Relaxed structures from a DFT study of acetylacetone (enol) adsorbed on chlorinated rutile TiO2(110), with 2.6 terminal Cl and 2.6 bridging Cl per nm²

They can include metastable forms and reference structures, such as a clean host or a free molecule. Learned potentials proposed many of the starting structures, and made any amorphous part.

A slab (C5Cl6H20O77Ti36), relaxed in r2SCAN+rVV10 with the first 54 atoms held:
144
Lattice="10.9719 0 0 3.3121 10.4601 0 0 0 32" pbc="T T F"
H 0.694 0.504 5
H 3.074 2.247 5
H 5.455 3.991 5
H 7.835 5.734 5
H 10.216 7.477 5
H 12.597 9.221 5
H 6.2 1.511 5.433
O 2.484 1.582 5.391
O 4.865 3.325 5.391
H 8.581 3.255 5.433
H 10.962 4.998 5.433
O 7.245 5.068 5.391
H 2.371 6.741 5.433
O 9.626 6.812 5.391
H 4.751 8.485 5.433
O 12.007 8.555 5.391
H 7.132 10.228 5.433
O 3.415 10.299 5.391
O 6.676 0.872 6.001
O 9.057 2.615 6.001
O 11.438 4.358 6.001
O 2.846 6.102 6.001
O 5.227 7.845 6.001
O 7.608 9.588 6.001
Ti 0 0 7.27
Ti 5.486 0 7.27
O 9.032 0.152 7.27
O 4.321 1.591 7.27
Ti 2.381 1.743 7.27
Ti 7.867 1.743 7.27
O 11.413 1.895 7.27
O 6.701 3.335 7.27
Ti 4.761 3.487 7.27
Ti 10.247 3.487 7.27
O 2.821 3.639 7.27
O 9.082 5.078 7.27
Ti 1.656 5.23 7.27
Ti 7.142 5.23 7.27
O 5.202 5.382 7.27
O 11.463 6.821 7.27
Ti 4.037 6.973 7.27
Ti 9.523 6.973 7.27
O 7.583 7.125 7.27
O 2.871 8.565 7.27
Ti 6.417 8.717 7.27
Ti 11.903 8.717 7.27
O 9.963 8.869 7.27
O 5.252 10.308 7.27
O 6.676 0.872 8.538
O 9.057 2.615 8.538
O 11.438 4.358 8.538
O 2.846 6.102 8.538
O 5.227 7.845 8.538
O 7.608 9.588 8.538
O 2.41 1.739 9.297
O 4.762 3.456 9.289
O 7.163 5.22 9.267
O 9.564 6.981 9.289
O 11.91 8.708 9.299
O 3.331 10.451 9.283
Ti 5.919 4.316 10.446
Ti 8.384 6.137 10.439
Ti 13.08 9.551 10.448
O 8.626 0.714 10.542
Ti 1.251 0.898 10.453
O 10.998 2.45 10.529
Ti 9.072 2.624 10.55
O 7.137 2.753 10.536
O 2.417 4.199 10.529
O 9.507 4.492 10.535
O 4.803 5.946 10.519
Ti 2.86 6.095 10.539
O 11.893 6.242 10.54
O 7.182 7.692 10.522
O 3.303 7.99 10.532
Ti 7.613 9.59 10.524
O 5.689 9.736 10.538
Ti 6.697 0.852 10.568
O 4.761 1.011 10.562
Ti 11.462 4.349 10.581
Ti 5.239 7.834 10.639
O 9.565 9.441 10.554
Ti 3.607 2.625 10.694
Ti 10.718 7.816 10.683
O 0.01 0.004 11.796
O 2.385 1.728 11.85
O 4.799 3.494 11.821
O 7.168 5.208 11.751
O 9.51 6.966 11.82
O 11.937 8.707 11.853
O 11.462 4.341 12.492
O 2.856 6.088 12.477
O 5.237 7.846 12.531
O 7.611 9.58 12.506
O 6.706 0.881 12.577
O 9.068 2.601 12.565
Ti 7.158 5.223 13.514
Ti 3.319 10.434 13.58
Ti 7.905 1.732 13.676
O 9.055 0.157 13.828
O 11.415 1.872 13.842
O 6.742 3.342 13.831
O 2.868 3.617 13.826
Ti 10.399 3.58 13.85
O 9.073 5.073 13.811
O 5.255 5.394 13.767
O 11.425 6.808 13.813
Ti 3.945 6.894 13.767
O 7.548 7.086 13.766
O 2.915 8.575 13.773
Ti 11.902 8.692 13.83
Ti 6.47 8.752 13.802
O 10 8.867 13.835
O 5.232 10.291 13.831
O 4.353 1.606 13.86
Ti 2.388 1.761 13.856
Ti 1.692 5.233 13.927
Ti 8.694 10.398 13.883
Ti 4.812 3.51 14.01
Ti 9.503 6.958 13.96
O 11.48 4.377 15.025
O 2.858 6.116 14.989
O 7.592 9.557 14.994
Cl 6.687 0.786 15.657
Cl 9.085 2.695 15.651
Cl 5.245 7.801 15.659
O 12.17 8.594 15.764
O 10.922 0.089 16.192
H 0.682 0.78 16.202
Cl 2.35 1.741 16.2
Cl 4.919 3.739 16.228
Cl 9.26 6.987 16.198
H 11.735 6.238 16.676
C 12.548 8.217 16.904
C 12.253 6.844 17.407
C 14.009 10.172 17.444
H 2.223 6.366 17.686
C 13.25 9.084 17.773
H 11.64 6.922 18.309
H 1.49 0.359 18.444
H 11.19 1.564 18.359
C 0.408 0.498 18.507
H 13.281 8.791 18.814
H 11.033 0.197 19.491

A slab (C5Cl6H20O77Ti36), relaxed in r2SCAN+rVV10 with the first 54 atoms held:
144
Lattice="10.9719 0 0 3.3121 10.4601 0 0 0 32" pbc="T T F"
H 0.694 0.504 5
H 3.074 2.247 5
H 5.455 3.991 5
H 7.835 5.734 5
H 10.216 7.477 5
H 12.597 9.221 5
H 6.2 1.511 5.433
O 2.484 1.582 5.391
O 4.865 3.325 5.391
H 8.581 3.255 5.433
H 10.962 4.998 5.433
O 7.245 5.068 5.391
H 2.371 6.741 5.433
O 9.626 6.812 5.391
H 4.751 8.485 5.433
O 12.007 8.555 5.391
H 7.132 10.228 5.433
O 3.415 10.299 5.391
O 6.676 0.872 6.001
O 9.057 2.615 6.001
O 11.438 4.358 6.001
O 2.846 6.102 6.001
O 5.227 7.845 6.001
O 7.608 9.588 6.001
Ti 0 0 7.27
Ti 5.486 0 7.27
O 9.032 0.152 7.27
O 4.321 1.591 7.27
Ti 2.381 1.743 7.27
Ti 7.867 1.743 7.27
O 11.413 1.895 7.27
O 6.701 3.335 7.27
Ti 4.761 3.487 7.27
Ti 10.247 3.487 7.27
O 2.821 3.639 7.27
O 9.082 5.078 7.27
Ti 1.656 5.23 7.27
Ti 7.142 5.23 7.27
O 5.202 5.382 7.27
O 11.463 6.821 7.27
Ti 4.037 6.973 7.27
Ti 9.523 6.973 7.27
O 7.583 7.125 7.27
O 2.871 8.565 7.27
Ti 6.417 8.717 7.27
Ti 11.903 8.717 7.27
O 9.963 8.869 7.27
O 5.252 10.308 7.27
O 6.676 0.872 8.538
O 9.057 2.615 8.538
O 11.438 4.358 8.538
O 2.846 6.102 8.538
O 5.227 7.845 8.538
O 7.608 9.588 8.538
O 2.418 1.745 9.295
O 4.763 3.456 9.291
O 7.164 5.219 9.268
O 9.564 6.98 9.293
O 11.903 8.701 9.298
O 3.332 10.45 9.274
Ti 5.912 4.309 10.439
Ti 8.388 6.132 10.433
Ti 13.084 9.553 10.421
O 8.626 0.713 10.534
Ti 1.275 0.909 10.459
O 10.998 2.451 10.525
Ti 9.077 2.614 10.543
O 7.137 2.752 10.541
O 2.418 4.201 10.533
O 9.506 4.491 10.539
O 4.802 5.945 10.521
Ti 2.861 6.09 10.543
O 11.894 6.244 10.543
O 7.183 7.69 10.524
O 3.303 7.989 10.53
Ti 7.618 9.581 10.521
O 5.69 9.732 10.536
Ti 6.691 0.857 10.568
O 4.763 1.009 10.567
Ti 11.46 4.352 10.58
Ti 5.236 7.834 10.636
O 9.566 9.44 10.554
Ti 3.59 2.612 10.728
Ti 10.731 7.826 10.698
O 0.004 0.001 11.768
O 2.377 1.719 11.844
O 4.796 3.495 11.834
O 7.165 5.212 11.752
O 9.516 6.966 11.829
O 11.944 8.716 11.86
O 11.468 4.346 12.491
O 2.856 6.09 12.487
O 5.232 7.844 12.532
O 7.617 9.574 12.505
O 6.71 0.875 12.58
O 9.069 2.584 12.562
Ti 7.152 5.221 13.51
Ti 3.325 10.449 13.528
Ti 7.89 1.75 13.676
O 11.407 1.863 13.842
O 6.739 3.337 13.821
Ti 10.405 3.571 13.838
O 9.076 5.071 13.793
O 5.252 5.389 13.769
O 11.439 6.818 13.835
Ti 3.942 6.896 13.776
O 7.557 7.083 13.768
O 2.922 8.59 13.817
Ti 6.481 8.735 13.789
O 10.007 8.867 13.842
O 5.221 10.276 13.831
O 9.066 0.153 13.871
O 4.345 1.596 13.873
O 2.857 3.597 13.855
Ti 1.7 5.22 13.939
Ti 9.518 6.941 13.928
Ti 11.902 8.706 13.861
Ti 8.695 10.392 13.889
Ti 2.381 1.724 14.01
Ti 4.79 3.506 13.989
O 11.477 4.364 15.016
O 2.865 6.107 15.001
O 7.589 9.552 14.992
Cl 9.057 2.739 15.642
Cl 6.687 0.787 15.662
Cl 5.283 7.769 15.657
O 12.133 8.512 15.86
H 3.707 9.986 16.127
H 9.802 0.41 16.185
Cl 2.292 1.642 16.245
Cl 4.92 3.71 16.221
Cl 9.294 6.98 16.191
H 11.491 6.742 16.715
C 13.032 8.799 16.729
C 13.728 10.114 16.665
O 11.952 6.094 17.291
H 10.705 0 17.656
C 13.44 7.899 17.72
C 12.995 6.598 17.882
H 3.183 4.873 18.093
H 3.291 8.212 18.346
C 2.725 5.624 18.747
H 3.5 6.093 19.344
H 2.009 5.101 19.383
